Relaxed crystal structures

Li3EuBi2 (P-3m1), relaxed in r2SCAN:
{"group": "P-3m1", "cell": {"a": 4.733, "c": 7.49}, "sites": [["Li", "1a", 0, 0, 0], ["Li", "2d", "1/3", "2/3", 0.1471], ["Eu", "1b", 0, 0, 0.5], ["Bi", "2d", "1/3", "2/3", 0.7557]]}

KBaHgBi (F-43m), relaxed in r2SCAN:
{"group": "F-43m", "cell": {"a": 8.413}, "sites": [["Bi", "4a", 0, 0, 0], ["Hg", "4b", 0.5, 0.5, 0.5], ["K", "4c", 0.25, 0.25, 0.25], ["Ba", "4d", 0.75, 0.75, 0.75]]}

RbBaHgBi (F-43m), relaxed in r2SCAN:
{"group": "F-43m", "cell": {"a": 8.554}, "sites": [["Bi", "4a", 0, 0, 0], ["Hg", "4b", 0.5, 0.5, 0.5], ["Rb", "4c", 0.25, 0.25, 0.25], ["Ba", "4d", 0.75, 0.75, 0.75]]}

RbSrHgBi (F-43m), relaxed in r2SCAN:
{"group": "F-43m", "cell": {"a": 8.353}, "sites": [["Bi", "4a", 0, 0, 0], ["Hg", "4b", 0.5, 0.5, 0.5], ["Rb", "4c", 0.25, 0.25, 0.25], ["Sr", "4d", 0.75, 0.75, 0.75]]}

KBaHgBi (F-43m), relaxed in HSE06:
{"group": "F-43m", "cell": {"a": 8.448}, "sites": [["Bi", "4a", 0, 0, 0], ["Hg", "4b", 0.5, 0.5, 0.5], ["K", "4c", 0.25, 0.25, 0.25], ["Ba", "4d", 0.75, 0.75, 0.75]]}

KBaHgBi (P4/nmm), relaxed in r2SCAN:
{"group": "P4/nmm", "origin": 2, "cell": {"a": 5.988, "c": 8.493}, "sites": [["K", "2a", 0.75, 0.25, 0], ["Ba", "2b", 0.75, 0.25, 0.5], ["Bi", "2c", 0.25, 0.25, 0.2617], ["Hg", "2c", 0.25, 0.25, 0.7498]]}

KBaHgBi (Pbcm), relaxed in r2SCAN:
{"group": "Pbcm", "cell": {"a": 6.977, "b": 13.998, "c": 6.231}, "sites": [["Hg", "4c", -0.0119, 0.25, 0], ["Bi", "4d", 0.2918, 0.4114, 0.25], ["Ba", "4d", 0.7964, 0.4602, 0.25], ["K", "4d", 0.5212, 0.1779, 0.25]]}
